Relaxed crystal structures

Mn3NiN (I4/mcm), relaxed in r2SCAN:
{"group": "I4/mcm", "cell": {"a": 5.469, "c": 7.81}, "sites": [["Mn", "4a", 0, 0, 0.25], ["Mn", "8h", 0.2113, 0.7113, 0], ["Ni", "4b", 0, 0.5, 0.25], ["N", "4c", 0, 0, 0]]}

Mn6Co2N (I4/mmm), relaxed in r2SCAN:
{"group": "I4/mmm", "cell": {"a": 5.85, "c": 6.436}, "sites": [["Mn", "8h", 0.2414, 0.2414, 0], ["Mn", "4e", 0, 0, 0.2933], ["Co", "4d", 0, 0.5, 0.25], ["N", "2a", 0, 0, 0]]}

Mn4Fe4N (I4/mmm), relaxed in r2SCAN:
{"group": "I4/mmm", "cell": {"a": 5.827, "c": 6.492}, "sites": [["Mn", "8h", 0.2426, 0.2426, 0], ["Fe", "4e", 0, 0, 0.2864], ["Fe", "4d", 0, 0.5, 0.25], ["N", "2a", 0, 0, 0]]}

Mn5Co3N (P4/mmm), relaxed in r2SCAN:
{"group": "P4/mmm", "cell": {"a": 2.897, "c": 12.284}, "sites": [["N", "1a", 0, 0, 0], ["Mn", "1c", 0.5, 0.5, 0], ["Mn", "2g", 0, 0, 0.1594], ["Co", "2h", 0.5, 0.5, 0.2696], ["Mn", "2g", 0, 0, 0.3863], ["Co", "1d", 0.5, 0.5, 0.5]]}

Mn4Co4N (P4/mmm), relaxed in r2SCAN:
{"group": "P4/mmm", "cell": {"a": 2.872, "c": 12.175}, "sites": [["N", "1a", 0, 0, 0], ["Mn", "1c", 0.5, 0.5, 0], ["Co", "2g", 0, 0, 0.1512], ["Mn", "2h", 0.5, 0.5, 0.2692], ["Co", "2g", 0, 0, 0.3852], ["Mn", "1d", 0.5, 0.5, 0.5]]}
